Relaxed structures: P63/mmc Sr(0001) on Pm-3m YbIn(110)

5 cells of Sr(0001) on 4 of YbIn(110), with [1-100] along [001]; the film is strained by +1.0% and −1.0% in the plane and +0.0% along its normal. The learned potential PET-MAD placed the film on the substrate, for up to three pairs of terminations. DFT then relaxed up to 6 Å on each side of the interface, with the rest of the substrate held and the rest of the film rigid, and the same atoms of each slab alone.

The strained slab of P63/mmc Sr(0001) alone (Sr20), relaxed in r2SCAN+rVV10:
20
Lattice="-7.4818 0 0 -3.7409 -10.5809 0 0 0 24" pbc="T T F"
Sr -3.757 -10.532 6.796
Sr -7.498 -8.416 6.796
Sr -3.757 -6.3 6.796
Sr -7.498 -4.184 6.796
Sr -3.757 -2.068 6.796
Sr -8.792 -10.535 10.241
Sr -5.051 -8.418 10.241
Sr -8.792 -6.302 10.241
Sr -5.051 -4.186 10.241
Sr -1.31 -2.07 10.241
Sr -11.191 -10.543 13.757
Sr -7.45 -8.427 13.757
Sr -3.709 -6.31 13.757
Sr -7.45 -4.194 13.757
Sr -3.709 -2.078 13.757
Sr -8.734 -10.532 17.204
Sr -4.993 -8.416 17.204
Sr -8.734 -6.3 17.204
Sr -4.993 -4.184 17.204
Sr -1.252 -2.067 17.204
